Relaxed surfaces of CsNb3Sb5 (P6/mmm)

Miller indices refer to the conventional cell with roughly a = 5.8 Å, c = 9.2 Å. A slab's termination, or an adsorbate's site, needn't be the most stable one. Unless it was free, the lattice is the bulk crystal's, which may come from another functional.

A (0001) slab (4 Cs, 12 Nb and 20 Sb atoms), relaxed in r2SCAN+rVV10:
36
Lattice="5.7814 0 0 0 10.0137 0 0 0 34.6657" pbc="T T F"
Cs 0 0 8.836
Sb 2.891 1.806 10.399
Sb 0 3.433 10.42
Sb 0 6.58 10.42
Sb 2.891 8.207 10.399
Sb 0 0 12.734
Nb 2.891 0 12.669
Nb 1.44 2.505 12.762
Nb 4.341 2.505 12.762
Nb 0 5.007 12.843
Sb 2.891 5.007 12.823
Nb 1.44 7.509 12.762
Nb 4.341 7.509 12.762
Sb 2.891 1.604 15.089
Sb 0 3.263 15.138
Sb 0 6.75 15.138
Sb 2.891 8.409 15.089
Cs 2.891 5.007 17.201
Cs 0 0 17.465
Sb 2.891 1.743 19.528
Sb 2.891 8.27 19.528
Sb 0 3.403 19.577
Sb 0 6.611 19.577
Sb 0 0 21.843
Nb 2.891 0 21.823
Nb 1.45 2.502 21.904
Nb 4.331 2.502 21.904
Sb 2.891 5.007 21.931
Nb 1.45 7.511 21.904
Nb 4.331 7.511 21.904
Nb 0 5.007 21.997
Sb 2.891 1.573 24.246
Sb 2.891 8.44 24.246
Sb 0 3.201 24.267
Sb 0 6.813 24.267
Cs 2.891 5.007 25.83

A (10-11) slab (6 Cs, 18 Nb and 30 Sb atoms), relaxed in r2SCAN+rVV10:
54
Lattice="5.7814 0 0 0 20.8481 0 0 0 29.5544" pbc="T T F"
Sb 0 4.165 8.242
Sb 2.891 1.298 8.438
Nb 2.891 4.042 8.429
Sb 0 11.539 8.589
Sb 2.891 10.881 9.711
Sb 0 0.469 9.888
Cs 0 8.002 10.277
Nb 1.461 2.858 10.442
Nb 4.32 2.858 10.442
Nb 1.379 13.17 10.447
Nb 4.403 13.17 10.447
Cs 2.891 18.714 10.473
Sb 0 15.633 10.717
Sb 2.891 5.346 10.853
Sb 2.891 15.066 11.93
Sb 0 4.493 12.289
Nb 2.891 12.077 12.531
Nb 0 1.594 12.605
Sb 2.891 1.606 12.59
Sb 0 12.032 12.592
Sb 2.891 9.218 12.85
Sb 0 19.572 12.975
Sb 0 8.415 14.307
Sb 2.891 18.754 14.434
Nb 1.475 0.382 14.8
Nb 4.306 0.382 14.8
Cs 2.891 5.614 14.777
Nb 1.475 10.846 14.755
Nb 4.306 10.846 14.755
Cs 0 16.038 14.777
Sb 2.891 13.322 15.121
Sb 0 2.814 15.248
Sb 0 12.505 16.58
Sb 2.891 2.011 16.705
Nb 0 9.635 16.95
Sb 2.891 9.622 16.964
Sb 0 20.044 16.962
Nb 2.891 20 17.024
Sb 0 6.735 17.266
Sb 2.891 17.011 17.624
Sb 2.891 5.883 18.701
Sb 0 16.444 18.837
Nb 1.461 8.371 19.112
Nb 4.32 8.371 19.112
Cs 2.891 13.363 19.081
Nb 1.379 18.907 19.107
Nb 4.403 18.907 19.107
Cs 0 3.226 19.277
Sb 0 10.759 19.666
Sb 2.891 0.348 19.844
Sb 0 20.538 20.966
Nb 2.891 7.187 21.125
Sb 2.891 9.931 21.117
Sb 0 7.064 21.313

A (20-23) slab (6 Cs, 18 Nb and 30 Sb atoms), relaxed in r2SCAN+rVV10 with the first 21 atoms held:
54
Lattice="5.7814 0 0 2.8907 23.664 0 0 0 30.3324" pbc="T T F"
Sb 5.781 14.536 13.115
Cs 2.891 17.308 13.232
Sb 5.781 20.079 13.349
Sb 2.891 7.718 13.993
Nb 2.891 10.597 14.199
Sb 5.781 10.597 14.199
Nb 4.336 22.429 14.199
Nb 7.227 22.429 14.199
Sb 2.891 13.477 14.405
Sb 5.781 1.115 15.049
Cs 2.891 3.887 15.166
Sb 5.781 6.658 15.283
Sb 5.781 17.961 15.928
Nb 1.445 9.008 16.133
Nb 4.336 9.008 16.133
Sb 2.891 20.84 16.133
Nb 5.781 20.84 16.133
Sb 2.891 0.056 16.339
Sb 2.891 11.358 16.984
Cs 5.781 14.13 17.101
Sb 2.891 16.901 17.217
Sb 2.891 0.959 8.232
Sb 0 0.005 9.167
Cs 5.781 21.16 9.63
Sb 5.781 11.032 10.206
Nb 1.513 1.986 10.479
Nb 4.268 1.986 10.479
Sb 2.891 10.107 11.154
Sb 2.891 4.322 11.272
Cs 5.781 7.291 11.364
Sb 2.891 21.191 12.057
Nb 5.781 0.41 12.24
Sb 2.891 0.4 12.324
Sb 5.781 3.473 12.358
Nb 4.38 12.183 12.381
Nb 7.183 12.183 12.381
Sb 5.781 4.486 17.866
Nb 5.781 7.405 18.049
Sb 2.891 7.42 18.084
Nb 4.325 19.258 18.051
Nb 7.238 19.258 18.051
Sb 5.781 10.282 18.305
Sb 5.781 21.525 19
Cs 5.781 0.638 19.082
Sb 2.891 3.402 19.153
Nb 2.891 17.759 19.832
Nb 1.461 5.793 19.96
Nb 4.32 5.793 19.96
Sb 5.781 17.593 19.988
Sb 2.891 20.464 20.287
Sb 5.781 8.095 20.896
Nb 2.891 4.324 21.751
Sb 5.781 4.182 21.927
Sb 2.891 7.062 22.151

A (20-21) slab (5 Cs, 15 Nb and 25 Sb atoms), relaxed in r2SCAN+rVV10 with the first 18 atoms held:
45
Lattice="5.7814 0 0 2.8907 18.9588 0 0 0 29.8796" pbc="T T F"
Sb 5.781 0.374 13.019
Cs 2.891 7.496 13.239
Sb 5.781 14.618 13.458
Sb 5.781 4.918 14.263
Nb 1.445 2.426 14.446
Nb 4.336 2.426 14.446
Sb 2.891 11.905 14.446
Nb 5.781 11.905 14.446
Sb 5.781 18.892 14.629
Sb 5.781 9.192 15.434
Cs 2.891 16.314 15.653
Sb 2.891 4.477 15.873
Sb 5.781 13.736 16.678
Nb 2.891 1.765 16.861
Sb 5.781 1.765 16.861
Nb 4.336 11.244 16.861
Nb 7.227 11.244 16.861
Sb 2.891 8.752 17.043
Sb 2.891 1.615 8.311
Cs 5.781 8.791 8.563
Sb 2.891 6.097 9.41
Sb 5.781 1.242 9.559
Nb 1.509 3.644 9.723
Nb 4.272 3.644 9.723
Sb 2.891 10.632 10.649
Sb 5.781 5.815 10.773
Cs 5.781 17.628 10.905
Nb 5.781 3.081 12.007
Sb 5.781 10.163 11.988
Sb 2.891 15 11.962
Sb 2.891 3.055 12.071
Nb 4.314 12.58 12.13
Nb 7.249 12.58 12.13
Sb 5.781 18.001 17.952
Cs 5.781 6.199 18.123
Sb 2.891 13.295 18.341
Nb 2.891 10.635 19.074
Sb 2.891 3.59 19.162
Nb 1.422 1.13 19.265
Nb 4.359 1.13 19.265
Sb 5.781 10.565 19.318
Sb 2.891 17.55 19.535
Sb 5.781 3.173 20.781
Nb 5.781 0.52 21.501
Sb 2.891 0.461 21.7

A (11-22) slab (5 Cs, 15 Nb and 25 Sb atoms), relaxed in r2SCAN+rVV10:
45
Lattice="10.0137 0 0 0 10.8174 0 0 0 28.6708" pbc="T T F"
Sb 1.565 0.609 8.025
Sb 8.482 0.732 8.11
Nb 2.548 3.075 8.556
Cs 9.972 8.123 9.505
Nb 9.969 2.399 9.608
Sb 5.046 2.503 9.558
Sb 8.464 4.494 10.319
Sb 6.639 9.775 10.548
Sb 1.544 4.575 10.591
Sb 3.328 9.744 10.579
Nb 2.514 1.664 10.743
Nb 7.464 1.668 10.787
Cs 5.031 6.167 11.761
Nb 4.983 0.839 11.952
Sb 0.005 0.867 11.953
Sb 1.652 8.099 13.024
Sb 8.315 8.088 13.031
Nb 7.518 0.032 13.132
Nb 2.528 0.017 13.161
Sb 3.321 2.804 13.244
Sb 6.63 2.808 13.236
Cs 9.963 4.638 14.335
Sb 5.031 10.046 14.335
Nb 10.008 10.046 14.335
Sb 3.321 6.471 15.427
Sb 6.63 6.467 15.434
Nb 7.518 9.244 15.538
Nb 2.528 9.259 15.51
Sb 1.652 1.176 15.647
Sb 8.315 1.187 15.64
Sb 0.005 8.409 16.718
Nb 4.983 8.437 16.719
Cs 5.031 3.108 16.91
Nb 2.514 7.611 17.928
Nb 7.464 7.607 17.883
Sb 1.544 4.7 18.08
Sb 3.328 10.349 18.091
Sb 6.639 10.317 18.122
Sb 8.464 4.781 18.352
Sb 5.046 6.772 19.113
Nb 9.969 6.877 19.062
Cs 9.972 1.153 19.165
Nb 2.548 6.2 20.115
Sb 8.482 8.543 20.56
Sb 1.565 8.666 20.646

A (10-11) slab (3 Cs, 9 Nb and 15 Sb atoms), relaxed in r2SCAN+rVV10 with the first 12 atoms held:
27
Lattice="5.7814 0 0 2.8907 10.424 0 0 0 29.222" pbc="T T F"
Sb 5.781 4.472 12.249
Sb 2.891 1.605 12.581
Nb 5.781 1.605 12.581
Sb 2.891 9.161 12.914
Sb 5.781 8.359 14.378
Nb 1.445 0.402 14.777
Nb 4.336 0.402 14.777
Cs 2.891 5.614 14.777
Sb 5.781 2.869 15.177
Sb 2.891 2.068 16.641
Sb 2.891 9.624 16.973
Nb 5.781 9.624 16.973
Sb 5.781 4.13 8.209
Sb 2.891 1.25 8.424
Nb 2.891 3.997 8.389
Sb 5.781 0.435 9.878
Nb 1.465 2.833 10.411
Nb 4.316 2.833 10.411
Cs 5.781 8.119 10.354
Sb 2.891 5.331 10.8
Sb 5.781 6.628 17.54
Sb 2.891 6.036 18.793
Nb 4.282 8.483 19.08
Nb 7.281 8.483 19.08
Cs 5.781 3.085 19.15
Sb 2.891 0.34 19.832
Sb 2.891 10.066 20.966

A (30-32) slab (7 Cs, 21 Nb and 35 Sb atoms), relaxed in r2SCAN+rVV10 with the first 24 atoms held:
63
Lattice="5.7814 0 0 0 29.1994 0 0 0 28.9698" pbc="T T F"
Sb 0 9.525 12.893
Nb 1.445 12.024 12.917
Nb 4.336 12.024 12.917
Sb 2.891 14.523 12.941
Sb 2.891 24.256 12.941
Sb 0 28.991 12.893
Cs 2.891 6.871 13.701
Sb 0 21.471 13.701
Nb 2.891 21.471 13.701
Nb 1.445 1.719 14.485
Nb 4.336 1.719 14.485
Sb 0 4.218 14.509
Sb 0 13.951 14.509
Sb 2.891 18.686 14.461
Sb 2.891 28.419 14.461
Nb 0 11.166 15.269
Sb 2.891 11.166 15.269
Cs 0 25.765 15.269
Sb 0 8.38 16.029
Sb 0 18.114 16.029
Sb 2.891 3.645 16.077
Nb 1.445 20.613 16.053
Nb 4.336 20.613 16.053
Sb 2.891 23.112 16.077
Sb 2.891 1.481 8.311
Sb 2.891 23.34 8.979
Nb 0 23.245 9.185
Sb 0 0.978 9.51
Sb 0 20.528 9.627
Nb 1.495 3.357 9.901
Nb 4.286 3.357 9.901
Sb 2.891 5.823 9.854
Sb 0 12.906 10.525
Cs 2.891 27.423 10.49
Nb 2.891 12.815 10.759
Sb 0 5.454 11.099
Sb 2.891 19.945 11.174
Sb 2.891 10.101 11.27
Nb 1.416 22.382 11.359
Nb 4.365 22.382 11.359
Sb 0 24.898 11.39
Nb 0 2.571 12.128
Cs 0 17.287 12.101
Sb 2.891 2.558 12.174
Sb 0 0.88 16.798
Nb 2.891 0.854 16.858
Cs 2.891 15.436 16.874
Sb 2.891 7.884 17.491
Nb 1.471 10.318 17.513
Nb 4.31 10.318 17.513
Sb 0 22.506 17.675
Sb 0 12.703 17.928
Sb 2.891 27.202 17.888
Nb 0 19.796 18.226
Cs 0 5.189 18.354
Sb 2.891 19.7 18.473
Nb 1.386 0.092 19.085
Nb 4.395 0.092 19.085
Sb 2.891 12.169 19.123
Sb 0 26.821 19.195
Sb 2.891 2.472 19.451
Cs 2.891 23.869 19.784
Sb 0 1.995 20.655

A (30-32) slab (7 Cs, 21 Nb and 35 Sb atoms), relaxed in r2SCAN+rVV10 with the first 27 atoms held:
63
Lattice="5.7814 0 0 0 29.1994 0 0 0 29.7297" pbc="T T F"
Nb 0 2.577 12.893
Sb 2.891 2.577 12.893
Cs 0 17.177 12.893
Sb 0 9.525 13.653
Nb 1.445 12.024 13.677
Nb 4.336 12.024 13.677
Sb 2.891 14.523 13.701
Sb 2.891 24.256 13.701
Sb 0 28.991 13.653
Cs 2.891 6.871 14.461
Sb 0 21.471 14.461
Nb 2.891 21.471 14.461
Nb 1.445 1.719 15.245
Nb 4.336 1.719 15.245
Sb 2.891 18.686 15.221
Sb 2.891 28.419 15.221
Sb 0 4.218 15.269
Sb 0 13.951 15.269
Nb 0 11.166 16.029
Sb 2.891 11.166 16.029
Cs 0 25.765 16.029
Sb 2.891 3.645 16.837
Sb 0 8.38 16.789
Sb 0 18.114 16.789
Nb 1.445 20.613 16.813
Nb 4.336 20.613 16.813
Sb 2.891 23.112 16.837
Sb 0 4.29 8.182
Nb 2.891 4.214 8.374
Sb 2.891 1.51 8.862
Sb 2.891 23.297 9.742
Nb 0 23.199 9.959
Sb 0 0.957 10.442
Sb 0 20.487 10.418
Sb 2.891 5.967 10.497
Nb 1.469 3.415 10.551
Nb 4.313 3.415 10.551
Sb 0 12.906 11.282
Cs 2.891 27.503 11.268
Nb 2.891 12.817 11.52
Sb 0 5.383 12.036
Sb 2.891 10.104 12.031
Sb 2.891 19.909 11.981
Nb 1.434 22.362 12.125
Nb 4.347 22.362 12.125
Sb 0 24.885 12.134
Cs 2.891 15.36 17.54
Sb 0 0.896 17.559
Nb 2.891 0.865 17.619
Sb 2.891 7.881 18.246
Nb 1.472 10.315 18.274
Nb 4.309 10.315 18.274
Sb 0 22.485 18.321
Sb 2.891 27.237 18.635
Sb 0 12.696 18.695
Cs 0 5.207 19.113
Nb 1.383 0.118 19.851
Nb 4.399 0.118 19.851
Sb 2.891 12.163 19.889
Sb 0 26.847 19.961
Sb 2.891 2.501 20.204
Cs 2.891 24.001 20.467
Sb 0 2.027 21.42

A (10-12) slab (4 Cs, 12 Nb and 20 Sb atoms), relaxed in r2SCAN+rVV10 with the first 15 atoms held:
36
Lattice="5.7814 0 0 0 13.5597 0 0 0 31.1124" pbc="T T F"
Sb 2.891 8.891 12.691
Sb 0 2.206 12.795
Nb 1.445 11.096 13.868
Nb 4.336 11.096 13.868
Sb 2.891 6.426 14.942
Sb 0 13.3 15.045
Cs 2.891 2.467 15.556
Sb 0 9.247 15.556
Nb 2.891 9.247 15.556
Sb 0 5.194 16.067
Sb 2.891 12.068 16.171
Nb 1.445 7.398 17.244
Nb 4.336 7.398 17.244
Sb 0 2.729 18.318
Sb 2.891 9.603 18.421
Sb 2.891 0.509 8.242
Sb 0 12.984 9.013
Cs 2.891 10.442 9.15
Nb 1.501 1.188 10.614
Nb 4.28 1.188 10.614
Sb 0 10.083 11.594
Sb 2.891 3.349 11.757
Nb 0 12.912 12.124
Sb 2.891 12.913 12.207
Cs 0 6.089 12.323
Nb 0 5.562 18.923
Sb 2.891 5.574 18.958
Cs 0 12.359 19.076
Sb 2.891 1.457 19.434
Sb 0 8.367 19.569
Nb 1.462 3.697 20.586
Nb 4.32 3.697 20.586
Sb 0 5.838 21.845
Nb 2.891 1.98 22.143
Sb 0 1.814 22.301
Sb 2.891 4.632 22.938

A (21-33) slab (7 Cs, 21 Nb and 35 Sb atoms), relaxed in r2SCAN+rVV10 with the first 26 atoms held:
63
Lattice="10.8174 0 0 -1.5449 15.2179 0 0 0 29.1444" pbc="T T F"
Sb 2.765 14.557 12.819
Nb 0.774 6.119 12.916
Cs 6.183 6.119 12.916
Nb 0.001 13.728 12.916
Sb 8.055 12.898 13.013
Sb 8.055 9.603 13.549
Sb 0.774 1.177 13.72
Nb 0.001 8.786 13.72
Sb 2.765 7.968 13.891
Sb 2.765 4.673 14.427
Nb 0.001 3.844 14.524
Nb -0.771 11.453 14.524
Cs 4.638 11.453 14.524
Sb 8.055 3.014 14.621
Sb 6.51 14.937 15.157
Sb 10.046 6.511 15.327
Nb 9.274 14.12 15.327
Sb 1.22 13.302 15.498
Sb 1.22 10.008 16.034
Cs 4.638 1.569 16.131
Nb 10.046 1.569 16.131
Nb 9.274 9.178 16.131
Sb 6.51 8.348 16.228
Sb 6.51 5.054 16.764
Nb 9.274 4.236 16.935
Sb 8.501 11.845 16.935
Sb 0.487 11.927 8.196
Sb 0.498 8.862 8.543
Nb 3.01 7.996 9.148
Sb 0.473 2.232 9.841
Nb 2.318 10.718 9.806
Cs 7.987 10.768 9.825
Sb -1.057 14.294 10.045
Sb 2.399 5.7 10.512
Nb 1.489 13.268 10.637
Sb 4.268 12.445 10.698
Sb 4.517 9.298 10.984
Cs 7.823 0.734 11.348
Sb 9.676 7.564 11.331
Nb 1.611 8.391 11.308
Nb 2.312 0.793 11.395
Sb 9.699 4.247 11.843
Sb 4.346 2.523 11.919
Nb 1.66 3.498 12.099
Sb 0.777 11.039 12.142
Sb 1.182 3.425 17.167
Sb 1.147 0.174 17.721
Nb 8.507 6.914 17.716
Nb 7.711 14.557 17.696
Cs 3.083 6.942 17.765
Sb 4.876 13.656 18.28
Nb 7.692 9.563 18.538
Sb 4.773 10.542 18.539
Sb 8.428 1.957 18.553
Sb -0.388 8.737 18.777
Nb 7.794 4.689 19.17
Sb -0.38 5.427 19.324
Cs 1.182 12.267 19.274
Nb 6.948 12.262 19.251
Sb 6.887 7.222 20.123
Sb 8.557 13.971 20.546
Nb 6.281 9.86 20.69
Sb 8.733 10.936 21.075
